Relaxed surfaces of LuYMnVC3 (Cm)

Miller indices refer to the conventional cell with roughly a = 11.4 Å, b = 3.3 Å, c = 5.5 Å, beta = 113.2°. A slab's termination, or an adsorbate's site, needn't be the most stable one. Unless it was free, the lattice is the bulk crystal's, which may come from another functional.

A (31-1) slab (30 C, 10 Lu, 10 Mn, 10 V and 10 Y atoms), relaxed in r2SCAN with the first 14 atoms held:
70
Lattice="6.3927 0 0 -2.4398 12.2051 0 0 0 25.7627" pbc="T T F"
Mn 4.735 4.407 12.522
Mn 0.319 10.509 12.522
Lu 0.229 0.321 12.85
C 0.063 5.444 12.806
Lu 2.206 6.424 12.85
C 2.039 11.546 12.806
Y 3.443 1.668 12.89
C 5.7 2.569 12.851
C 2.8 4.037 12.879
Y -0.973 7.77 12.89
C 1.284 8.671 12.851
C -1.616 10.14 12.879
V 0.895 3.673 13.24
V 2.872 9.775 13.24
Mn 1.084 2.367 7.916
Y 1.801 5.772 7.938
Mn 3.061 8.469 7.916
Y 3.778 11.875 7.938
C 2.035 0.541 7.965
C 5.5 2.034 7.964
C 4.011 6.643 7.965
C 1.084 8.137 7.964
C 2.803 3.37 8.056
Lu 4.859 4.408 8.065
C -1.613 9.473 8.056
Lu 0.443 10.511 8.065
V 3.619 1.669 8.361
V -0.798 7.771 8.361
Mn 1.897 0.356 10.113
Mn 3.874 6.459 10.113
C 3.632 1.366 10.399
Lu 5.752 2.357 10.427
C 4.836 4.604 10.419
C 1.93 6.069 10.387
C -0.784 7.468 10.399
Lu 1.336 8.46 10.427
C 0.42 10.706 10.419
C 3.906 12.172 10.387
Y 2.581 3.708 10.474
Y -1.835 9.811 10.474
V 0.039 5.718 10.78
V 2.016 11.82 10.78
Mn 5.599 2.372 14.983
Mn 1.183 8.475 14.983
C 0.168 0.538 15.252
C 3.658 1.998 15.318
C 0.922 3.427 15.292
Lu 3.072 4.399 15.26
Y -0.117 5.701 15.327
C 2.145 6.641 15.252
C -0.759 8.101 15.318
C 2.898 9.529 15.292
Lu -1.344 10.501 15.26
Y 1.859 11.804 15.327
V 1.748 1.638 15.66
V 3.725 7.741 15.66
Mn 0.047 0.316 17.345
Mn 2.023 6.418 17.345
C 1.781 1.407 17.64
Lu 3.957 2.326 17.61
C 3.758 7.51 17.64
Lu -0.459 8.429 17.61
C 3.03 4.604 17.679
C -1.387 10.706 17.679
C 0.118 6.024 17.793
C 2.094 12.127 17.793
Y 0.866 3.683 17.863
V 4.566 5.76 17.912
Y 2.843 9.785 17.863
V 0.15 11.863 17.912

A (20-1) slab (18 C, 6 Lu, 6 Mn, 6 V and 6 Y atoms), relaxed in r2SCAN with the first 14 atoms held:
42
Lattice="6.3927 0 0 -1.7119 6.3574 0 0 0 28.2737" pbc="T T F"
Y 2.587 2.381 12.327
Y 1.731 5.56 12.327
C 4.844 2.99 12.993
C 3.988 6.169 12.993
V 0.895 0.222 14.089
C 2.8 0.733 14.137
V 0.039 3.401 14.089
C 1.944 3.912 14.137
Mn 4.735 1.244 14.19
Mn 3.879 4.423 14.19
C 0.063 1.692 15.168
C -0.793 4.871 15.168
Lu 2.206 2.289 15.947
Lu 1.35 5.467 15.947
Y -0.26 1.631 7.812
Y -1.116 4.809 7.812
C 1.894 2.194 8.565
C 1.038 5.373 8.565
V 3.56 2.642 9.435
C 5.52 3.171 9.43
V 2.704 5.821 9.435
C 4.664 6.349 9.43
Mn 1.932 0.511 9.496
Mn 1.076 3.69 9.496
C 3.614 0.95 10.492
C 2.758 4.128 10.492
Lu 5.765 1.536 11.274
Lu 4.909 4.715 11.274
Y 5.417 3.124 16.98
Y 4.561 6.302 16.98
C 2.13 0.551 17.697
C 1.274 3.73 17.697
V 3.674 0.956 18.844
C 5.654 1.487 18.843
Mn 1.216 2.009 18.839
V 2.818 4.135 18.844
C 4.798 4.666 18.843
Mn 0.36 5.188 18.839
C 2.953 2.469 19.775
C 2.097 5.648 19.775
Lu 5.125 3.048 20.392
Lu 4.269 6.227 20.392

A (001) slab (18 C, 6 Lu, 6 Mn, 6 V and 6 Y atoms), relaxed in r2SCAN with the first 14 atoms held:
42
Lattice="5.9245 0 0 -1.8242 6.3261 0 0 0 28.7657" pbc="T T F"
V -0.196 1.62 12.722
V -1.109 4.783 12.722
C 4.192 2.88 12.99
C 3.28 6.043 12.99
Y 2.853 0.786 13.521
Y 1.941 3.949 13.521
C 0.847 1.919 14.369
C -0.065 5.082 14.369
Lu 4.791 3.072 15.262
Lu 3.879 6.235 15.262
C 3.608 1.004 15.821
C 2.696 4.167 15.821
Mn 1.903 2.214 16.044
Mn 0.991 5.377 16.044
V 1.85 2.236 7.79
V 0.938 5.399 7.79
C 1.284 0.356 7.881
C 0.371 3.519 7.881
Y 4.919 1.413 8.42
Y 4.007 4.576 8.42
C 2.891 2.53 9.309
C 1.979 5.693 9.309
Lu 1.817 0.513 10.24
Lu 0.905 3.676 10.24
C -0.286 1.612 10.721
C -1.198 4.775 10.721
Mn 3.97 2.835 10.986
Mn 3.057 5.998 10.986
V 3.68 1.014 17.785
V 2.768 4.177 17.785
C 2.135 2.267 18.06
C 1.223 5.43 18.06
Y 0.8 0.17 18.503
Y -0.113 3.333 18.503
C 4.697 1.302 19.504
C 3.785 4.465 19.504
Lu 2.701 2.441 20.348
Lu 1.789 5.604 20.348
C 1.466 0.36 20.857
C 0.554 3.523 20.857
Mn -0.059 1.635 20.963
Mn -0.971 4.798 20.963
